Relaxed structures from a DFT study of Co on Ni's site at the 1/2⟨110⟩ edge dislocation in Ni (Fm-3m)

They can include metastable forms and reference structures, such as a clean host or a free molecule. Learned potentials proposed many of the starting structures, and made any amorphous part.

The defect in the dipole's cell (CoNi743, net moment 479.6 μB), relaxed in RPBE with the first 500 atoms held:
744
Lattice="39.1815 0 0 0.065 24.6281 2.177 0 0 8.7077" pbc="T T T"
Ni 5.108 1.244 0.644
Ni 7.734 1.296 0.631
Ni 10.379 1.299 0.629
Ni 13.014 1.258 0.639
Ni 31.193 6.863 0.636
Ni 33.701 6.915 0.635
Ni 36.202 7.001 0.634
Ni 38.684 7.111 0.64
Ni 26.06 0.731 0.725
Ni 28.665 0.705 0.728
Ni 31.269 0.728 0.726
Ni 23.46 0.802 0.715
Ni 33.866 0.796 0.716
Ni 20.858 0.911 0.698
Ni 36.464 0.9 0.699
Ni 18.248 1.038 0.679
Ni 39.068 1.021 0.682
Ni 2.495 1.144 0.663
Ni 15.633 1.165 0.658
Ni 1.95 7.242 0.672
Ni 16.267 7.271 0.694
Ni 4.35 7.377 0.751
Ni 13.881 7.39 0.792
Ni 6.726 7.414 0.866
Ni 9.112 7.386 0.933
Ni 11.504 7.396 0.901
Ni 17.029 3.124 1.344
Ni 3.725 3.226 1.322
Ni 14.4 3.247 1.309
Ni 6.372 3.305 1.284
Ni 9.052 3.316 1.261
Ni 11.738 3.307 1.273
Ni 24.807 2.797 1.403
Ni 27.382 2.752 1.409
Ni 29.956 2.751 1.409
Ni 32.53 2.794 1.404
Ni 22.227 2.881 1.39
Ni 35.106 2.874 1.392
Ni 19.637 2.994 1.37
Ni 37.691 2.981 1.375
Ni 1.107 3.103 1.352
Ni 32.411 8.943 1.363
Ni 34.887 9.013 1.372
Ni 37.35 9.117 1.386
Ni 0.614 9.246 1.412
Ni 34.765 15.207 1.408
Ni 3.046 9.382 1.454
Ni 15.171 9.404 1.471
Ni 5.475 9.473 1.51
Ni 12.743 9.474 1.529
Ni 37.196 15.342 1.452
Ni 0.458 15.472 1.48
Ni 2.919 15.581 1.495
Ni 5.393 15.655 1.505
Ni 7.874 15.692 1.512
Ni 10.355 15.694 1.513
Ni 12.835 15.663 1.506
Ni 7.901 9.487 1.557
Ni 10.321 9.48 1.565
Ni 7.706 5.32 1.839
Ni 10.4 5.315 1.826
Ni 4.979 5.29 1.928
Ni 13.115 5.297 1.888
Ni 18.449 5.08 2.047
Ni 2.304 5.186 2.016
Ni 15.824 5.208 1.991
Ni 26.131 4.813 2.101
Ni 28.675 4.793 2.104
Ni 31.219 4.811 2.102
Ni 23.583 4.872 2.093
Ni 33.765 4.868 2.095
Ni 21.026 4.964 2.076
Ni 36.318 4.956 2.081
Ni 38.884 5.065 2.058
Ni 33.618 11.035 2.101
Ni 36.073 11.129 2.122
Ni 38.519 11.255 2.146
Ni 6.521 23.87 2.143
Ni 9.123 23.899 2.14
Ni 11.729 23.88 2.143
Ni 1.777 11.389 2.175
Ni 4.22 11.498 2.208
Ni 13.998 11.509 2.219
Ni 6.668 11.551 2.242
Ni 35.863 17.345 2.189
Ni 38.304 17.478 2.225
Ni 1.602 17.592 2.234
Ni 4.101 17.68 2.233
Ni 6.608 17.737 2.232
Ni 11.627 17.743 2.233
Ni 9.118 17.758 2.233
Ni 30.05 23.306 2.238
Ni 32.679 23.351 2.227
Ni 35.293 23.446 2.207
Ni 37.903 23.568 2.189
Ni 1.325 23.69 2.171
Ni 16.931 23.709 2.169
Ni 3.924 23.797 2.155
Ni 14.329 23.814 2.152
Ni 9.111 11.559 2.261
Ni 11.552 11.55 2.251
Ni 1.19 1.083 2.85
Ni 16.941 1.103 2.846
Ni 3.801 1.199 2.83
Ni 14.324 1.217 2.825
Ni 6.419 1.277 2.813
Ni 9.055 1.302 2.806
Ni 11.7 1.285 2.81
Ni 29.938 6.85 2.813
Ni 32.447 6.885 2.813
Ni 34.953 6.954 2.812
Ni 37.446 7.053 2.812
Ni 0.732 7.174 2.829
Ni 17.476 7.196 2.843
Ni 34.812 13.142 2.85
Ni 27.362 0.712 2.904
Ni 29.968 0.711 2.905
Ni 24.76 0.761 2.898
Ni 32.568 0.757 2.899
Ni 35.164 0.845 2.885
Ni 22.16 0.853 2.884
Ni 19.554 0.973 2.865
Ni 37.765 0.959 2.868
Ni 3.156 7.313 2.882
Ni 15.07 7.342 2.914
Ni 37.253 13.266 2.881
Ni 0.512 13.399 2.909
Ni 2.961 13.516 2.931
Ni 5.305 19.762 2.947
Ni 7.85 19.805 2.942
Ni 10.393 19.809 2.942
Ni 12.938 19.773 2.947
Ni 5.539 7.412 2.986
Ni 12.693 7.405 3.028
Ni 5.42 13.593 2.951
Ni 7.882 13.627 2.967
Ni 10.342 13.628 2.97
Ni 12.802 13.6 2.956
Ni 36.792 19.465 3.01
Ni 0.195 19.583 2.977
Ni 2.755 19.685 2.958
Ni 7.917 7.398 3.088
Ni 10.31 7.385 3.107
Ni 34.149 19.347 3.078
Ni 7.709 3.316 3.446
Ni 10.396 3.313 3.439
Ni 38.988 3.041 3.541
Ni 18.335 3.058 3.535
Ni 2.413 3.166 3.515
Ni 15.718 3.189 3.505
Ni 5.044 3.275 3.48
Ni 13.074 3.287 3.467
Ni 33.65 8.973 3.544
Ni 28.669 2.746 3.586
Ni 23.518 2.835 3.574
Ni 26.095 2.769 3.584
Ni 31.243 2.767 3.585
Ni 33.817 2.83 3.576
Ni 20.934 2.935 3.558
Ni 36.397 2.925 3.561
Ni 36.121 9.061 3.555
Ni 38.576 9.179 3.574
Ni 1.832 9.315 3.608
Ni 35.98 15.273 3.609
Ni 38.416 15.409 3.645
Ni 3.975 21.765 3.647
Ni 6.55 21.832 3.638
Ni 11.697 21.841 3.638
Ni 14.274 21.78 3.647
Ni 9.123 21.859 3.636
Ni 4.26 9.437 3.658
Ni 13.957 9.45 3.677
Ni 6.689 9.487 3.714
Ni 9.111 9.482 3.743
Ni 11.531 9.481 3.729
Ni 1.686 15.53 3.666
Ni 4.155 15.623 3.677
Ni 6.633 15.678 3.686
Ni 9.115 15.697 3.69
Ni 11.595 15.683 3.687
Ni 32.739 21.32 3.747
Ni 35.373 21.423 3.711
Ni 37.983 21.548 3.684
Ni 1.394 21.666 3.663
Ni 9.055 5.318 4.001
Ni 11.751 5.312 4.023
Ni 6.346 5.315 4.052
Ni 14.48 5.262 4.12
Ni 19.742 5.019 4.241
Ni 37.598 5.008 4.248
Ni 0.997 5.125 4.218
Ni 17.145 5.144 4.201
Ni 3.63 5.245 4.156
Ni 24.858 4.838 4.275
Ni 27.404 4.798 4.28
Ni 29.947 4.797 4.28
Ni 32.491 4.835 4.277
Ni 22.306 4.915 4.263
Ni 35.04 4.909 4.266
Ni 34.847 11.077 4.288
Ni 37.297 11.19 4.31
Ni 0.557 11.322 4.337
Ni 34.66 17.274 4.329
Ni 2.625 23.747 4.339
Ni 5.222 23.839 4.325
Ni 15.63 23.765 4.337
Ni 7.821 23.89 4.318
Ni 10.426 23.895 4.318
Ni 13.029 23.852 4.323
Ni 2.998 11.449 4.368
Ni 5.444 11.532 4.402
Ni 12.774 11.536 4.413
Ni 7.89 11.559 4.431
Ni 10.331 11.557 4.436
Ni 37.078 17.414 4.389
Ni 0.359 17.538 4.409
Ni 2.849 17.64 4.411
Ni 5.354 17.713 4.409
Ni 12.881 17.723 4.41
Ni 7.863 17.752 4.409
Ni 10.373 17.755 4.41
Ni 31.367 23.322 4.411
Ni 33.986 23.393 4.394
Ni 36.598 23.506 4.375
Ni 18.234 23.647 4.355
Ni 39.206 23.63 4.357
Ni 18.248 1.038 5.032
Ni 39.068 1.021 5.036
Ni 2.495 1.144 5.017
Ni 5.109 1.244 4.998
Ni 15.633 1.165 5.012
Ni 7.734 1.296 4.985
Ni 10.379 1.299 4.983
Ni 13.014 1.258 4.993
Ni 31.193 6.863 4.99
Ni 33.701 6.915 4.989
Ni 36.202 7.001 4.988
Ni 38.684 7.111 4.994
Ni 1.95 7.242 5.026
Ni 16.267 7.271 5.048
Ni 36.033 13.2 5.043
Ni 26.06 0.731 5.079
Ni 28.665 0.706 5.082
Ni 31.269 0.728 5.08
Ni 23.46 0.802 5.069
Ni 33.866 0.796 5.069
Ni 20.858 0.911 5.052
Ni 36.464 0.9 5.053
Ni 4.35 7.376 5.105
Ni 13.881 7.39 5.146
Ni 38.473 13.333 5.073
Ni 1.735 13.461 5.097
Ni 4.189 13.56 5.118
Ni 6.651 13.615 5.137
Ni 9.112 13.63 5.148
Ni 11.572 13.618 5.142
Ni 1.477 19.636 5.143
Ni 4.031 19.727 5.128
Ni 14.212 19.741 5.128
Ni 6.578 19.788 5.12
Ni 9.122 19.812 5.119
Ni 11.665 19.796 5.121
Ni 6.726 7.414 5.22
Ni 35.48 19.403 5.214
Ni 38.089 19.525 5.168
Ni 9.112 7.386 5.287
Ni 11.504 7.395 5.255
Ni 6.372 3.305 5.638
Ni 9.051 3.316 5.615
Ni 11.738 3.307 5.626
Ni 22.227 2.881 5.744
Ni 35.106 2.874 5.746
Ni 19.637 2.994 5.724
Ni 37.691 2.981 5.728
Ni 1.107 3.103 5.706
Ni 17.029 3.124 5.698
Ni 3.725 3.226 5.675
Ni 14.4 3.247 5.663
Ni 32.411 8.943 5.716
Ni 34.887 9.013 5.726
Ni 37.35 9.117 5.739
Ni 24.807 2.797 5.757
Ni 27.382 2.752 5.762
Ni 29.956 2.751 5.763
Ni 32.53 2.794 5.758
Ni 0.614 9.246 5.765
Ni 3.046 9.382 5.808
Ni 15.171 9.404 5.825
Ni 34.765 15.207 5.761
Ni 37.196 15.342 5.806
Ni 0.458 15.472 5.834
Ni 2.919 15.581 5.849
Ni 0.1 21.609 5.85
Ni 2.686 21.719 5.832
Ni 15.564 21.736 5.831
Ni 5.263 21.803 5.819
Ni 12.985 21.815 5.818
Ni 7.837 21.851 5.813
Ni 10.41 21.855 5.814
Ni 5.475 9.473 5.864
Ni 7.901 9.487 5.911
Ni 10.321 9.48 5.919
Ni 12.743 9.474 5.883
Ni 5.393 15.655 5.858
Ni 7.874 15.692 5.866
Ni 10.355 15.694 5.867
Ni 12.835 15.663 5.86
Ni 34.06 21.365 5.905
Ni 36.681 21.485 5.874
Ni 7.706 5.32 6.193
Ni 10.4 5.315 6.18
Ni 13.115 5.297 6.241
Ni 15.824 5.208 6.345
Ni 4.98 5.29 6.282
Ni 23.583 4.872 6.447
Ni 33.765 4.868 6.449
Ni 21.026 4.964 6.43
Ni 36.318 4.956 6.435
Ni 18.449 5.08 6.401
Ni 38.884 5.065 6.412
Ni 2.304 5.186 6.37
Ni 26.131 4.813 6.455
Ni 28.675 4.793 6.458
Ni 31.219 4.811 6.456
Ni 33.618 11.035 6.455
Ni 36.073 11.129 6.476
Ni 38.519 11.255 6.5
Ni 1.777 11.389 6.529
Ni 35.863 17.345 6.543
Ni 37.903 23.568 6.542
Ni 1.325 23.69 6.525
Ni 16.931 23.709 6.523
Ni 3.924 23.797 6.508
Ni 14.329 23.814 6.506
Ni 6.521 23.87 6.497
Ni 9.123 23.899 6.494
Ni 11.729 23.88 6.496
Ni 4.22 11.498 6.562
Ni 13.998 11.509 6.572
Ni 6.668 11.551 6.596
Ni 9.111 11.559 6.614
Ni 11.552 11.55 6.605
Ni 38.304 17.478 6.579
Ni 1.602 17.592 6.588
Ni 4.101 17.68 6.587
Ni 6.608 17.737 6.586
Ni 11.627 17.743 6.587
Ni 9.118 17.758 6.587
Ni 30.05 23.306 6.592
Ni 32.679 23.351 6.581
Ni 35.293 23.446 6.561
Ni 35.164 0.845 7.239
Ni 22.16 0.853 7.238
Ni 19.554 0.973 7.219
Ni 37.765 0.959 7.222
Ni 1.19 1.083 7.204
Ni 16.941 1.103 7.2
Ni 3.801 1.199 7.184
Ni 14.324 1.217 7.179
Ni 6.419 1.277 7.167
Ni 9.056 1.302 7.16
Ni 11.699 1.285 7.164
Ni 29.938 6.85 7.167
Ni 32.447 6.885 7.167
Ni 34.953 6.954 7.166
Ni 37.446 7.053 7.167
Ni 0.732 7.174 7.183
Ni 17.476 7.196 7.197
Ni 3.156 7.313 7.236
Ni 34.812 13.142 7.204
Ni 37.253 13.266 7.235
Ni 27.362 0.712 7.258
Ni 29.968 0.711 7.259
Ni 24.76 0.761 7.252
Ni 32.568 0.757 7.253
Ni 15.07 7.342 7.268
Ni 5.539 7.412 7.34
Ni 0.512 13.399 7.263
Ni 2.961 13.516 7.285
Ni 5.42 13.593 7.305
Ni 7.882 13.627 7.321
Ni 10.342 13.628 7.324
Ni 12.802 13.6 7.31
Ni 0.195 19.583 7.331
Ni 2.755 19.685 7.312
Ni 5.305 19.762 7.3
Ni 7.85 19.805 7.296
Ni 10.393 19.809 7.296
Ni 12.938 19.773 7.301
Ni 7.917 7.398 7.442
Ni 12.694 7.405 7.382
Ni 34.149 19.347 7.432
Ni 36.792 19.465 7.364
Ni 10.31 7.385 7.461
Ni 5.044 3.275 7.834
Ni 7.709 3.316 7.8
Ni 10.396 3.314 7.793
Ni 13.074 3.287 7.821
Ni 28.669 2.746 7.94
Ni 23.518 2.835 7.928
Ni 26.095 2.769 7.938
Ni 31.243 2.767 7.939
Ni 33.817 2.83 7.93
Ni 20.934 2.935 7.912
Ni 36.397 2.925 7.915
Ni 38.988 3.041 7.895
Ni 18.335 3.058 7.889
Ni 2.413 3.167 7.869
Ni 15.718 3.19 7.859
Ni 33.65 8.973 7.898
Ni 36.121 9.061 7.909
Ni 38.576 9.179 7.928
Ni 1.832 9.315 7.962
Ni 4.26 9.437 8.012
Ni 13.957 9.45 8.031
Ni 35.98 15.273 7.963
Ni 38.416 15.409 7.999
Ni 1.686 15.53 8.02
Ni 4.155 15.623 8.031
Ni 6.633 15.678 8.04
Ni 9.115 15.697 8.045
Ni 11.595 15.683 8.042
Ni 37.984 21.548 8.038
Ni 1.394 21.666 8.017
Ni 3.975 21.765 8.001
Ni 6.55 21.832 7.992
Ni 11.697 21.841 7.992
Ni 14.274 21.78 8.001
Ni 9.123 21.859 7.99
Ni 6.689 9.487 8.068
Ni 9.111 9.482 8.098
Ni 11.531 9.481 8.083
Ni 32.739 21.32 8.101
Ni 35.373 21.423 8.065
Ni 6.346 5.315 8.406
Ni 9.054 5.318 8.355
Ni 11.751 5.312 8.377
Ni 3.63 5.245 8.51
Ni 14.48 5.262 8.474
Ni 24.858 4.838 8.629
Ni 27.404 4.798 8.634
Ni 29.947 4.797 8.635
Ni 32.491 4.835 8.631
Ni 22.306 4.915 8.617
Ni 35.04 4.909 8.62
Ni 19.742 5.019 8.595
Ni 37.598 5.008 8.602
Ni 0.997 5.125 8.572
Ni 17.145 5.144 8.556
Ni 34.847 11.077 8.642
Ni 37.297 11.19 8.664
Ni 0.557 11.322 8.691
Ni 2.998 11.449 8.722
Ni 34.66 17.274 8.683
Ni 37.078 17.414 8.743
Ni 33.986 23.393 8.749
Ni 36.598 23.506 8.729
Ni 18.234 23.647 8.709
Ni 39.206 23.63 8.711
Ni 2.625 23.747 8.694
Ni 5.222 23.839 8.679
Ni 15.63 23.765 8.691
Ni 7.821 23.89 8.672
Ni 10.426 23.895 8.672
Ni 13.029 23.852 8.677
Ni 5.444 11.532 8.757
Ni 12.774 11.536 8.767
Ni 7.89 11.559 8.785
Ni 10.331 11.557 8.79
Ni 0.359 17.538 8.763
Ni 2.85 17.64 8.765
Ni 5.354 17.713 8.763
Ni 12.881 17.723 8.764
Ni 7.863 17.752 8.763
Ni 10.373 17.755 8.764
Ni 31.367 23.322 8.765
Ni 36.033 13.2 9.397
Ni 38.473 13.333 9.427
Ni 1.735 13.461 9.452
Ni 4.189 13.56 9.472
Ni 6.651 13.615 9.491
Ni 9.112 13.63 9.502
Ni 11.572 13.618 9.496
Ni 38.089 19.525 9.522
Ni 1.477 19.636 9.497
Ni 4.031 19.727 9.482
Ni 14.212 19.741 9.482
Ni 6.578 19.788 9.475
Ni 9.121 19.812 9.473
Ni 11.665 19.796 9.475
Ni 35.48 19.403 9.569
Ni 36.681 21.485 10.228
Ni 0.1 21.609 10.204
Ni 2.686 21.719 10.186
Ni 15.564 21.736 10.185
Ni 5.263 21.803 10.173
Ni 12.985 21.815 10.173
Ni 7.837 21.851 10.168
Ni 10.41 21.855 10.168
Ni 34.06 21.365 10.259
Ni 28.682 6.847 0.636
Ni 23.667 6.921 0.636
Ni 26.173 6.865 0.636
Ni 21.171 7.01 0.637
Ni 18.698 7.128 0.649
Ni 25.067 15.136 1.342
Ni 24.97 8.948 1.364
Ni 27.449 8.913 1.356
Ni 29.93 8.911 1.356
Ni 22.498 9.021 1.375
Ni 20.04 9.131 1.393
Ni 17.6 9.268 1.424
Ni 32.336 15.127 1.351
Ni 22.642 15.215 1.4
Ni 20.212 15.354 1.449
Ni 17.768 15.489 1.479
Ni 15.308 15.595 1.495
Ni 28.704 17.219 1.934
Ni 26.314 17.203 1.982
Ni 31.092 17.194 1.989
Ni 23.775 11.041 2.104
Ni 26.234 10.99 2.083
Ni 28.695 10.974 2.074
Ni 31.156 10.986 2.083
Ni 21.322 11.14 2.126
Ni 23.937 17.225 2.094
Ni 33.468 17.216 2.102
Ni 18.88 11.273 2.152
Ni 16.441 11.41 2.183
Ni 21.547 17.352 2.183
Ni 19.109 17.492 2.223
Ni 16.632 17.608 2.233
Ni 14.134 17.693 2.233
Ni 27.404 23.308 2.238
Ni 24.772 23.355 2.228
Ni 22.154 23.455 2.208
Ni 19.539 23.582 2.188
Ni 24.92 6.888 2.813
Ni 27.428 6.852 2.813
Ni 22.417 6.961 2.812
Ni 19.93 7.065 2.817
Ni 27.478 13.049 2.788
Ni 29.919 13.046 2.789
Ni 25.034 13.075 2.812
Ni 32.365 13.067 2.815
Ni 22.589 13.152 2.849
Ni 20.149 13.279 2.883
Ni 17.709 13.417 2.911
Ni 15.26 13.531 2.935
Ni 20.641 19.477 3.015
Ni 18.051 19.599 2.978
Ni 15.488 19.701 2.958
Ni 23.294 19.355 3.09
Ni 26.021 19.293 3.191
Ni 28.722 19.287 3.223
Ni 31.426 19.287 3.182
Ni 26.209 8.926 3.536
Ni 28.69 8.908 3.532
Ni 31.17 8.922 3.536
Ni 23.733 8.978 3.547
Ni 26.284 15.124 3.499
Ni 28.701 15.123 3.479
Ni 31.122 15.117 3.502
Ni 21.267 9.072 3.56
Ni 18.817 9.197 3.583
Ni 16.385 9.34 3.622
Ni 23.854 15.164 3.553
Ni 33.551 15.156 3.557
Ni 21.424 15.282 3.607
Ni 18.992 15.424 3.644
Ni 16.54 15.546 3.665
Ni 14.072 15.634 3.678
Ni 22.067 21.431 3.714
Ni 19.452 21.562 3.685
Ni 16.857 21.683 3.663
Ni 24.707 21.325 3.751
Ni 27.381 21.292 3.781
Ni 30.069 21.288 3.779
Ni 27.506 17.217 4.123
Ni 29.9 17.21 4.127
Ni 25.124 17.197 4.211
Ni 32.279 17.189 4.221
Ni 25.004 11.011 4.269
Ni 27.465 10.979 4.254
Ni 29.925 10.977 4.254
Ni 32.387 11.005 4.269
Ni 22.547 11.086 4.291
Ni 20.099 11.204 4.315
Ni 17.66 11.343 4.344
Ni 22.745 17.278 4.322
Ni 15.22 11.467 4.377
Ni 20.333 17.425 4.385
Ni 17.874 17.553 4.407
Ni 15.385 17.654 4.41
Ni 26.085 23.325 4.411
Ni 28.727 23.302 4.416
Ni 23.462 23.399 4.395
Ni 20.846 23.517 4.375
Ni 28.682 6.847 4.99
Ni 23.667 6.921 4.99
Ni 26.173 6.865 4.99
Ni 21.171 7.009 4.99
Ni 18.698 7.128 5.003
Ni 28.698 13.046 4.962
Ni 23.811 13.104 5.006
Ni 26.256 13.057 4.976
Ni 31.141 13.051 4.977
Ni 33.589 13.097 5.01
Ni 21.369 13.211 5.044
Ni 18.93 13.35 5.075
Ni 16.486 13.479 5.1
Ni 14.032 13.571 5.122
Ni 16.768 19.653 5.144
Ni 21.957 19.412 5.221
Ni 19.341 19.54 5.171
Ni 24.66 19.315 5.321
Ni 32.793 19.306 5.309
Ni 27.376 19.29 5.394
Ni 30.069 19.285 5.39
Ni 24.97 8.948 5.718
Ni 27.45 8.912 5.71
Ni 29.93 8.911 5.71
Ni 22.498 9.021 5.729
Ni 20.039 9.13 5.746
Ni 25.066 15.134 5.706
Ni 27.491 15.124 5.662
Ni 29.911 15.119 5.662
Ni 32.336 15.126 5.705
Ni 17.599 9.268 5.777
Ni 22.641 15.214 5.764
Ni 20.211 15.354 5.805
Ni 17.768 15.489 5.833
Ni 15.308 15.595 5.849
Ni 26.041 21.302 5.946
Ni 31.408 21.295 5.943
Ni 23.383 21.37 5.908
Ni 20.757 21.497 5.875
Ni 18.153 21.625 5.85
Ni 28.726 21.289 5.962
Ni 26.312 17.208 6.333
Ni 28.703 17.22 6.289
Ni 31.092 17.194 6.343
Ni 26.235 10.989 6.436
Ni 28.695 10.974 6.428
Ni 31.156 10.986 6.437
Ni 23.934 17.216 6.449
Ni 23.775 11.045 6.457
Ni 21.321 11.138 6.479
Ni 18.879 11.273 6.506
Ni 16.441 11.41 6.537
Ni 33.468 17.216 6.456
Ni 21.544 17.355 6.536
Ni 19.539 23.582 6.542
Ni 19.108 17.493 6.577
Ni 16.632 17.608 6.587
Ni 14.134 17.693 6.587
Ni 27.404 23.309 6.593
Ni 24.771 23.355 6.581
Ni 22.154 23.455 6.562
Ni 27.477 13.049 7.142
Ni 29.919 13.045 7.142
Ni 24.919 6.889 7.167
Ni 27.427 6.851 7.167
Ni 22.417 6.961 7.166
Ni 19.931 7.065 7.171
Ni 25.032 13.081 7.169
Ni 32.365 13.066 7.169
Ni 22.59 13.158 7.205
Ni 20.149 13.278 7.237
Ni 17.709 13.417 7.265
Ni 15.26 13.531 7.288
Ni 18.051 19.599 7.332
Ni 15.488 19.701 7.312
Ni 23.293 19.353 7.442
Ni 20.641 19.477 7.369
Ni 26.02 19.294 7.546
Ni 31.426 19.287 7.536
Ni 28.722 19.287 7.577
Ni 28.704 15.123 7.832
Ni 26.209 8.926 7.89
Ni 28.689 8.908 7.886
Ni 31.171 8.922 7.89
Ni 23.733 8.981 7.9
Ni 21.267 9.072 7.914
Ni 18.818 9.197 7.937
Ni 26.277 15.123 7.853
Ni 31.124 15.117 7.856
Co 23.857 15.168 7.907
Ni 33.551 15.156 7.911
Ni 16.385 9.34 7.976
Ni 21.432 15.281 7.959
Ni 18.99 15.424 7.998
Ni 16.539 15.546 8.019
Ni 14.073 15.634 8.032
Ni 19.453 21.563 8.039
Ni 16.857 21.683 8.017
Ni 24.706 21.325 8.104
Ni 27.381 21.291 8.135
Ni 30.069 21.288 8.133
Ni 22.067 21.431 8.068
Ni 27.507 17.216 8.475
Ni 29.901 17.21 8.481
Ni 25.004 11.013 8.623
Ni 27.465 10.978 8.607
Ni 29.925 10.976 8.607
Ni 32.387 11.005 8.622
Ni 22.547 11.089 8.645
Ni 25.128 17.196 8.567
Ni 32.28 17.189 8.575
Ni 20.1 11.204 8.668
Ni 17.66 11.343 8.698
Ni 15.22 11.467 8.731
Ni 22.746 17.274 8.673
Ni 20.334 17.426 8.739
Ni 23.462 23.399 8.749
Ni 20.846 23.517 8.728
Ni 17.874 17.554 8.761
Ni 15.384 17.655 8.764
Ni 26.085 23.325 8.765
Ni 28.727 23.302 8.77
Ni 28.699 13.045 9.315
Ni 26.259 13.055 9.33
Ni 31.141 13.051 9.33
Ni 23.811 13.112 9.358
Ni 33.589 13.097 9.364
Ni 21.366 13.21 9.399
Ni 18.93 13.35 9.428
Ni 16.486 13.479 9.454
Ni 14.032 13.571 9.476
Ni 19.341 19.54 9.525
Ni 16.767 19.653 9.498
Ni 21.957 19.415 9.578
Ni 24.652 19.312 9.674
Ni 27.375 19.288 9.747
Ni 30.069 19.285 9.743
Ni 32.793 19.306 9.663
Ni 27.493 15.122 10.013
Ni 29.911 15.119 10.015
Ni 20.756 21.498 10.229
Ni 18.152 21.625 10.204
Ni 26.039 21.3 10.299
Ni 28.725 21.288 10.316
Ni 31.408 21.295 10.296
Ni 23.383 21.372 10.262
